Relaxed structures from a DFT study of these cases:
- Zn in place of one Ni atom 0.1 Å below the Ni/Si-terminated NiSi(010) surface; axes b < a < c
- Zn in place of one Ni atom 1.6 Å below the Ni/Si-terminated NiSi(010) surface; axes b < a < c
- Zn in place of one Ni atom 3.3 Å below the Ni/Si-terminated NiSi(010) surface; axes b < a < c
- Zn in place of one Ni atom 5.0 Å below the Ni/Si-terminated NiSi(010) surface; axes b < a < c

They can include metastable forms, forms that only their symmetry keeps from distorting, and reference structures, such as a clean host or a free molecule. Many lattices were held, and may come from another functional. Learned potentials proposed many of the starting structures, and made any amorphous part.

A slab (27 Ni, 28 Si and 1 Zn atoms), relaxed in rev-vdW-DF2 with the first 16 atoms held:
56
Lattice="7.6088 0 0 -0.6272 7.5829 0 0 0 23.6" pbc="T T F"
Ni 6.301 1.15 5.5
Ni 0.941 2.583 5.5
Si 3.208 2.787 5.5
Si 6.317 3.427 5.5
Ni 2.183 4.942 5.5
Ni 4.431 6.374 5.5
Si 6.699 6.578 5.5
Si 2.199 7.218 5.5
Si 4.782 0.365 7.181
Si 0.283 1.005 7.181
Ni 2.55 1.209 7.181
Ni 4.799 2.641 7.181
Si 0.664 4.156 7.181
Si 3.774 4.796 7.181
Ni 6.041 5 7.181
Ni 0.681 6.433 7.181
Si 3.192 2.79 8.838
Si 6.319 3.412 8.835
Si 6.689 6.584 8.839
Si 2.206 7.211 8.841
Ni 6.288 1.137 8.868
Ni 0.927 2.571 8.878
Ni 2.175 4.935 8.865
Ni 4.421 6.367 8.881
Si 4.771 0.369 10.543
Si 0.279 0.98 10.53
Ni 2.558 1.208 10.528
Ni 4.795 2.64 10.516
Si 0.644 4.175 10.515
Si 3.767 4.774 10.533
Ni 6.042 5.002 10.511
Ni 0.684 6.448 10.522
Ni 0.942 2.574 12.149
Ni 6.304 1.143 12.226
Si 3.202 2.796 12.212
Si 6.29 3.401 12.179
Ni 2.166 4.936 12.191
Ni 4.425 6.363 12.176
Si 6.702 6.572 12.215
Si 2.219 7.213 12.22
Si 0.367 0.977 13.802
Si 0.601 4.116 13.842
Ni 6.01 4.979 13.782
Si 4.889 0.411 13.906
Ni 2.63 1.172 13.926
Ni 4.741 2.699 13.918
Si 3.715 4.875 13.944
Ni 0.676 6.432 13.896
Ni 0.839 2.459 15.414
Ni 4.64 6.413 15.442
Si 3.083 2.927 15.496
Ni 1.947 4.931 15.485
Si 2.459 7.126 15.499
Si 6.334 3.357 15.556
Si 6.975 5.763 15.801
Zn 6.707 0.712 16.017

A slab (27 Ni, 28 Si and 1 Zn atoms), relaxed in rev-vdW-DF2 with the first 16 atoms held:
56
Lattice="7.6088 0 0 -0.6272 7.5829 0 0 0 23.6" pbc="T T F"
Ni 6.301 1.15 5.5
Ni 0.941 2.583 5.5
Si 3.208 2.787 5.5
Si 6.317 3.427 5.5
Ni 2.183 4.942 5.5
Ni 4.431 6.374 5.5
Si 6.699 6.578 5.5
Si 2.199 7.218 5.5
Si 4.782 0.365 7.181
Si 0.283 1.005 7.181
Ni 2.55 1.209 7.181
Ni 4.799 2.641 7.181
Si 0.664 4.156 7.181
Si 3.774 4.796 7.181
Ni 6.041 5 7.181
Ni 0.681 6.433 7.181
Si 3.196 2.791 8.836
Si 6.324 3.415 8.836
Si 6.692 6.583 8.843
Si 2.203 7.2 8.832
Ni 6.295 1.14 8.874
Ni 0.928 2.573 8.876
Ni 2.171 4.929 8.868
Ni 4.423 6.364 8.874
Si 4.766 0.369 10.526
Si 0.285 0.982 10.54
Ni 2.552 1.206 10.502
Ni 4.804 2.646 10.517
Si 0.651 4.16 10.536
Si 3.771 4.776 10.525
Ni 6.046 5.001 10.516
Ni 0.684 6.439 10.532
Ni 6.308 1.141 12.204
Ni 0.921 2.576 12.191
Si 3.169 2.798 12.167
Si 6.316 3.428 12.201
Ni 2.177 4.942 12.194
Ni 4.428 6.354 12.168
Si 6.69 6.554 12.217
Si 2.201 7.227 12.213
Si 4.82 0.382 13.834
Ni 4.758 2.649 13.792
Si 0.257 1.001 13.944
Ni 2.577 1.208 13.882
Si 0.677 4.181 13.889
Si 3.781 4.798 13.903
Ni 6.042 4.94 13.936
Ni 0.677 6.436 13.861
Ni 0.962 2.556 15.382
Si 6.4 3.063 15.367
Ni 2.183 4.912 15.436
Ni 4.413 6.431 15.445
Si 6.614 6.696 15.459
Si 2.243 7.187 15.533
Si 3.204 2.836 15.594
Zn 4.917 1.169 16.459

A slab (27 Ni, 28 Si and 1 Zn atoms), relaxed in rev-vdW-DF2 with the first 16 atoms held:
56
Lattice="7.6088 0 0 -0.6272 7.5829 0 0 0 23.6" pbc="T T F"
Ni 6.301 1.15 5.5
Ni 0.941 2.583 5.5
Si 3.208 2.787 5.5
Si 6.317 3.427 5.5
Ni 2.183 4.942 5.5
Ni 4.431 6.374 5.5
Si 6.699 6.578 5.5
Si 2.199 7.218 5.5
Si 4.782 0.365 7.181
Si 0.283 1.005 7.181
Ni 2.55 1.209 7.181
Ni 4.799 2.641 7.181
Si 0.664 4.156 7.181
Si 3.774 4.796 7.181
Ni 6.041 5 7.181
Ni 0.681 6.433 7.181
Si 3.191 2.786 8.837
Si 6.33 3.423 8.837
Si 6.686 6.581 8.838
Si 2.198 7.209 8.844
Ni 6.296 1.141 8.878
Ni 0.931 2.571 8.876
Ni 2.171 4.929 8.874
Ni 4.419 6.367 8.869
Si 4.758 0.359 10.531
Si 0.295 0.989 10.538
Ni 2.556 1.203 10.547
Ni 4.81 2.647 10.494
Si 0.636 4.146 10.541
Si 3.781 4.793 10.522
Ni 6.05 5.005 10.531
Ni 0.675 6.43 10.523
Si 3.223 2.839 12.138
Ni 6.277 1.152 12.159
Ni 0.933 2.576 12.223
Si 6.306 3.422 12.221
Ni 2.163 4.919 12.191
Ni 4.431 6.357 12.201
Si 6.703 6.589 12.228
Si 2.212 7.169 12.195
Si 4.886 0.322 13.923
Si 0.142 1.032 13.927
Ni 4.748 2.628 13.888
Si 0.657 4.194 13.905
Si 3.763 4.765 13.901
Ni 6.047 4.982 13.885
Ni 0.676 6.495 13.914
Zn 2.547 1.295 14.024
Ni 0.94 2.594 15.447
Ni 2.152 4.916 15.462
Ni 4.427 6.288 15.473
Ni 6.236 1.141 15.552
Si 6.352 3.416 15.572
Si 6.679 6.655 15.578
Si 2.319 7.131 15.747
Si 3.306 2.993 15.792

A slab (27 Ni, 28 Si and 1 Zn atoms), relaxed in rev-vdW-DF2 with the first 16 atoms held:
56
Lattice="7.6088 0 0 -0.6272 7.5829 0 0 0 23.6" pbc="T T F"
Ni 6.301 1.15 5.5
Ni 0.941 2.583 5.5
Si 3.208 2.787 5.5
Si 6.317 3.427 5.5
Ni 2.183 4.942 5.5
Ni 4.431 6.374 5.5
Si 6.699 6.578 5.5
Si 2.199 7.218 5.5
Si 4.782 0.365 7.181
Si 0.283 1.005 7.181
Ni 2.55 1.209 7.181
Ni 4.799 2.641 7.181
Si 0.664 4.156 7.181
Si 3.774 4.796 7.181
Ni 6.041 5 7.181
Ni 0.681 6.433 7.181
Si 3.19 2.782 8.841
Si 6.325 3.408 8.825
Si 6.689 6.591 8.829
Si 2.205 7.218 8.847
Ni 6.291 1.139 8.869
Ni 0.933 2.563 8.879
Ni 2.173 4.938 8.86
Ni 4.419 6.367 8.878
Si 4.779 0.38 10.53
Si 0.293 0.975 10.528
Ni 4.794 2.65 10.505
Si 0.642 4.171 10.505
Si 3.759 4.768 10.53
Ni 6.041 5.01 10.473
Ni 0.686 6.442 10.51
Ni 2.559 1.19 10.575
Si 6.364 3.441 12.138
Ni 4.42 6.362 12.144
Ni 6.347 1.136 12.187
Ni 0.937 2.583 12.167
Si 3.19 2.747 12.217
Ni 2.141 4.928 12.18
Si 6.679 6.548 12.199
Si 2.131 7.226 12.306
Si 4.604 0.513 13.696
Ni 4.872 2.731 13.729
Si 0.509 1.008 13.824
Si 3.8 4.766 13.761
Ni 6.079 4.967 13.875
Ni 0.636 6.35 13.894
Si 0.717 4.068 13.976
Ni 6.252 1.104 15.128
Si 2.15 7.387 15.248
Ni 4.32 6.483 15.296
Zn 3.142 2.388 15.421
Ni 2.316 4.933 15.434
Si 6.578 6.707 15.45
Ni 0.768 2.482 15.524
Si 6.274 3.297 15.545
Si 4.458 4.558 16.402

A slab (27 Ni, 28 Si and 1 Zn atoms), relaxed in rev-vdW-DF2 with the first 16 atoms held:
56
Lattice="7.6088 0 0 -0.6272 7.5829 0 0 0 23.6" pbc="T T F"
Ni 6.301 1.15 5.5
Ni 0.941 2.583 5.5
Si 3.208 2.787 5.5
Si 6.317 3.427 5.5
Ni 2.183 4.942 5.5
Ni 4.431 6.374 5.5
Si 6.699 6.578 5.5
Si 2.199 7.218 5.5
Si 4.782 0.365 7.181
Si 0.283 1.005 7.181
Ni 2.55 1.209 7.181
Ni 4.799 2.641 7.181
Si 0.664 4.156 7.181
Si 3.774 4.796 7.181
Ni 6.041 5 7.181
Ni 0.681 6.433 7.181
Si 3.188 2.785 8.844
Si 6.32 3.423 8.84
Si 6.686 6.566 8.834
Si 2.211 7.218 8.849
Ni 6.279 1.142 8.85
Ni 0.928 2.577 8.898
Ni 2.179 4.939 8.87
Ni 4.419 6.363 8.881
Si 0.262 0.918 10.461
Ni 4.81 2.634 10.495
Si 0.618 4.216 10.493
Si 3.761 4.778 10.549
Ni 6.033 5.02 10.534
Ni 0.701 6.454 10.542
Si 4.784 0.36 10.552
Ni 2.559 1.205 10.568
Ni 6.348 1.167 12.219
Si 3.344 2.793 12.243
Si 6.197 3.459 12.233
Ni 2.162 4.896 12.227
Ni 4.439 6.368 12.212
Si 6.713 6.598 12.246
Si 2.223 7.189 12.244
Zn 0.966 2.511 12.253
Si 4.824 0.364 13.917
Ni 2.569 1.196 13.899
Si 3.769 4.813 13.934
Ni 6.04 5.007 13.916
Ni 0.69 6.477 13.941
Si 0.25 0.924 14.048
Ni 4.797 2.642 13.981
Si 0.646 4.263 14.038
Ni 0.926 2.568 15.455
Ni 2.198 4.945 15.532
Ni 4.41 6.36 15.492
Ni 6.249 1.113 15.551
Si 3.163 2.854 15.587
Si 6.394 3.398 15.583
Si 2.294 7.225 15.595
Si 6.671 6.595 15.663

A slab (27 Ni, 28 Si and 1 Zn atoms), relaxed in rev-vdW-DF2 with the first 16 atoms held:
56
Lattice="7.6088 0 0 -0.6272 7.5829 0 0 0 23.6" pbc="T T F"
Ni 6.301 1.15 5.5
Ni 0.941 2.583 5.5
Si 3.208 2.787 5.5
Si 6.317 3.427 5.5
Ni 2.183 4.942 5.5
Ni 4.431 6.374 5.5
Si 6.699 6.578 5.5
Si 2.199 7.218 5.5
Si 4.782 0.365 7.181
Si 0.283 1.005 7.181
Ni 2.55 1.209 7.181
Ni 4.799 2.641 7.181
Si 0.664 4.156 7.181
Si 3.774 4.796 7.181
Ni 6.041 5 7.181
Ni 0.681 6.433 7.181
Ni 6.275 1.156 8.843
Si 3.205 2.855 8.777
Si 2.233 7.147 8.784
Ni 0.917 2.578 8.909
Si 6.296 3.432 8.867
Ni 2.151 4.916 8.898
Ni 4.434 6.347 8.885
Si 6.701 6.579 8.858
Si 4.874 0.328 10.564
Si 0.133 0.982 10.566
Zn 2.511 1.269 10.568
Ni 4.742 2.622 10.56
Si 0.618 4.18 10.562
Si 3.762 4.761 10.562
Ni 6.031 5.002 10.562
Ni 0.689 6.481 10.559
Ni 0.924 2.58 12.208
Ni 2.155 4.914 12.229
Ni 4.434 6.35 12.24
Ni 6.273 1.157 12.29
Si 6.289 3.429 12.255
Si 6.7 6.578 12.261
Si 2.229 7.139 12.339
Si 3.227 2.864 12.357
Si 0.296 1.008 13.944
Ni 2.557 1.198 13.912
Si 0.659 4.152 13.934
Ni 6.047 4.989 13.939
Si 4.781 0.37 13.962
Ni 4.799 2.658 13.988
Si 3.776 4.827 13.966
Ni 0.652 6.429 13.951
Ni 6.292 1.13 15.494
Ni 0.922 2.556 15.492
Ni 2.147 4.916 15.498
Ni 4.398 6.365 15.519
Si 3.164 2.852 15.6
Si 6.41 3.41 15.603
Si 6.654 6.64 15.598
Si 2.247 7.197 15.596
